Relaxed structures from a DFT study of one Au atom on free-standing monolayer 1H-WSe2 with two Se vacancies, one in each face and as close as they can be

They can include metastable forms and reference structures, such as a clean host or a free molecule. Learned potentials proposed many of the starting structures, and made any amorphous part.

A slab (AuSe52W27, net moment 1 μB), relaxed in r2SCAN+rVV10:
80
Lattice="14.8463 8.5715 0 -14.8463 8.5715 0 0 0 17" pbc="T T F"
Se 1.569 2.727 6.62
Se -1.611 2.778 6.601
Se 4.916 2.839 6.581
Se -4.934 2.852 6.583
Se -6.609 5.718 6.575
Se -3.294 5.696 6.579
Se -0.005 5.681 6.59
Se 3.279 5.675 6.578
Se 6.606 5.712 6.574
Se 9.946 5.743 6.59
Se -11.702 8.568 6.621
Se -8.294 8.574 6.578
Se -4.955 8.579 6.574
Se -1.651 8.569 6.576
Se 1.648 8.561 6.575
Se 4.952 8.563 6.574
Se 8.288 8.576 6.578
Se 11.693 8.605 6.632
Se -6.597 11.437 6.574
Se 0.002 11.444 6.583
Se 3.285 11.443 6.579
Se 6.595 11.43 6.576
Se -3.276 11.462 6.578
Se 4.916 14.299 6.59
Se -1.549 14.395 6.631
Se 1.599 14.359 6.602
W -6.599 3.811 8.24
W 6.588 3.804 8.236
W 4.94 6.65 8.234
W -8.265 6.67 8.243
W -4.95 6.667 8.236
W -1.652 6.659 8.244
W 1.643 6.651 8.243
W 8.267 6.67 8.24
W -6.618 9.526 8.234
W -3.298 9.54 8.236
W 0.001 9.523 8.24
W 3.298 9.524 8.236
W 6.613 9.518 8.235
W -4.937 12.396 8.24
W 4.941 12.384 8.244
W 1.421 0.824 8.299
W -1.465 0.95 8.309
W -3.289 3.795 8.253
W -0.022 3.778 8.276
W 3.268 3.769 8.251
W 11.6 6.697 8.272
W -9.949 9.518 8.251
W 9.934 9.532 8.253
W -1.625 12.409 8.253
W 1.641 12.398 8.254
W 3.26 15.236 8.276
W 0.086 15.397 8.31
Se 1.609 2.785 9.925
Se 4.935 2.85 9.905
Se -4.952 2.861 9.91
Se -6.603 5.72 9.902
Se -3.304 5.713 9.907
Se -0.004 5.712 9.919
Se 3.29 5.69 9.904
Se 6.601 5.712 9.896
Se 9.919 5.727 9.91
Se -11.632 8.574 9.924
Se -8.275 8.576 9.904
Se -4.956 8.58 9.893
Se -1.655 8.574 9.901
Se 1.652 8.565 9.902
Se 4.953 8.562 9.894
Se 8.269 8.573 9.905
Se 11.622 8.599 9.922
Se -6.6 11.433 9.896
Se -3.288 11.446 9.905
Se 0.001 11.425 9.911
Se 3.295 11.425 9.908
Se 6.598 11.424 9.901
Se -1.59 14.336 9.923
Se 4.944 14.284 9.919
Se -1.648 2.836 9.954
Se 1.631 14.298 9.954
Au 14.823 8.558 10.426

A slab (AuSe52W27, net moment 1 μB), relaxed in r2SCAN+rVV10:
80
Lattice="14.8463 8.5715 0 -14.8463 8.5715 0 0 0 17" pbc="T T F"
Se -1.589 2.789 6.603
Se 1.584 2.786 6.604
Se -4.925 2.869 6.581
Se 4.922 2.868 6.581
Se -6.61 5.739 6.574
Se -3.289 5.711 6.578
Se -0.001 5.711 6.589
Se 3.286 5.71 6.578
Se 6.607 5.739 6.574
Se -9.943 5.759 6.59
Se 9.942 5.76 6.59
Se -11.714 8.612 6.632
Se -8.297 8.598 6.576
Se -4.957 8.595 6.573
Se -1.652 8.589 6.576
Se 1.649 8.588 6.576
Se 4.955 8.595 6.573
Se 8.295 8.598 6.576
Se 11.712 8.614 6.633
Se -6.598 11.457 6.574
Se -3.282 11.474 6.579
Se -0.001 11.463 6.584
Se 3.28 11.473 6.579
Se 6.596 11.457 6.574
Se -1.572 14.391 6.618
Se 1.573 14.389 6.617
W -6.594 3.831 8.237
W 6.591 3.831 8.237
W -8.27 6.693 8.24
W -4.949 6.683 8.234
W -1.65 6.68 8.244
W 1.647 6.68 8.244
W 4.946 6.682 8.234
W 8.268 6.694 8.24
W -6.62 9.545 8.233
W -0.001 9.544 8.241
W 6.618 9.545 8.234
W -3.301 9.554 8.236
W 3.299 9.553 8.236
W -4.94 12.414 8.241
W 4.937 12.413 8.242
W -1.414 0.947 8.302
W 1.41 0.94 8.301
W -3.278 3.808 8.251
W -0.002 3.811 8.277
W 3.275 3.806 8.251
W -11.603 6.698 8.273
W 11.601 6.7 8.273
W -9.948 9.548 8.25
W 9.945 9.549 8.25
W -1.634 12.422 8.255
W 1.632 12.422 8.255
W 0.003 15.399 8.314
Se -1.629 2.844 9.945
Se 1.625 2.841 9.943
Se -4.944 2.878 9.906
Se 4.94 2.877 9.906
Se -9.915 5.744 9.913
Se -6.605 5.739 9.898
Se -3.301 5.727 9.905
Se -0.001 5.742 9.921
Se 3.298 5.725 9.905
Se 6.603 5.739 9.897
Se 9.913 5.745 9.912
Se -11.643 8.612 9.914
Se -8.278 8.598 9.903
Se -4.96 8.595 9.893
Se -1.656 8.593 9.903
Se 1.654 8.593 9.903
Se 4.957 8.594 9.893
Se 8.276 8.598 9.903
Se 11.64 8.614 9.913
Se -0.001 11.444 9.912
Se -6.601 11.452 9.897
Se -3.295 11.457 9.907
Se 3.293 11.456 9.907
Se 6.599 11.452 9.897
Se -1.612 14.333 9.942
Se 1.611 14.331 9.943
Au -0.002 0.005 10.427

A slab (AuSe52W27, net moment 1 μB), relaxed in r2SCAN+rVV10:
80
Lattice="14.8463 8.5715 0 -14.8463 8.5715 0 0 0 17" pbc="T T F"
Se 3.268 5.898 6.735
Se -8.105 8.453 6.735
Se 1.597 2.988 6.822
Se -6.547 5.638 6.816
Se -3.267 5.639 6.823
Se -0.02 5.748 6.839
Se 6.535 5.678 6.831
Se 9.835 5.679 6.841
Se -11.461 8.462 6.822
Se -4.911 8.53 6.823
Se 8.233 8.535 6.822
Se 11.556 8.487 6.806
Se -1.661 8.581 6.814
Se 4.931 8.626 6.823
Se 1.608 8.655 6.816
Se -6.662 11.393 6.832
Se -3.338 11.435 6.823
Se 6.601 11.414 6.814
Se 9.928 11.362 6.825
Se -0.043 11.489 6.825
Se 3.25 11.495 6.823
Se -1.718 14.336 6.806
Se 4.968 14.252 6.839
Se -1.59 2.648 6.89
Se 4.789 2.765 6.925
Se 1.498 14.442 6.89
W 2.85 1.646 8.532
W -3.276 3.724 8.498
W -0.064 3.848 8.513
W 6.525 3.768 8.493
W 3.179 4.178 8.5
W -8.174 6.61 8.492
W -4.912 6.608 8.483
W 8.184 6.635 8.495
W 11.484 6.631 8.518
W -1.663 6.676 8.49
W 4.909 6.716 8.488
W 1.637 6.76 8.492
W -9.639 9.237 8.501
W 13.165 9.235 8.538
W -6.576 9.465 8.488
W -3.297 9.523 8.485
W 6.598 9.527 8.484
W 9.894 9.462 8.495
W -0.042 9.576 8.484
W 3.266 9.586 8.483
W -5.008 12.342 8.496
W 8.272 12.319 8.484
W -1.706 12.41 8.495
W 1.587 12.444 8.498
W 4.95 12.366 8.49
W 3.301 15.164 8.513
W -0.266 15.355 8.538
Au 0.726 0.419 9.498
Se 4.788 2.765 10.073
Se -4.907 8.527 10.145
Se 4.931 8.63 10.145
Se -1.633 2.709 10.154
Se -6.542 5.635 10.155
Se -3.276 5.651 10.153
Se 6.528 5.681 10.153
Se 9.818 5.669 10.168
Se -0.025 5.772 10.161
Se 3.273 5.92 10.248
Se -8.083 8.447 10.248
Se 8.222 8.541 10.159
Se 11.52 8.508 10.213
Se -1.662 8.586 10.156
Se 1.609 8.661 10.155
Se -6.663 11.385 10.153
Se -3.34 11.422 10.159
Se 6.605 11.411 10.156
Se 9.915 11.37 10.155
Se -0.043 11.474 10.156
Se 3.256 11.481 10.153
Se 4.986 14.236 10.162
Se -1.719 14.295 10.213
Se 1.529 14.375 10.155
Se 1.617 3.062 10.265
Se -11.387 8.442 10.265
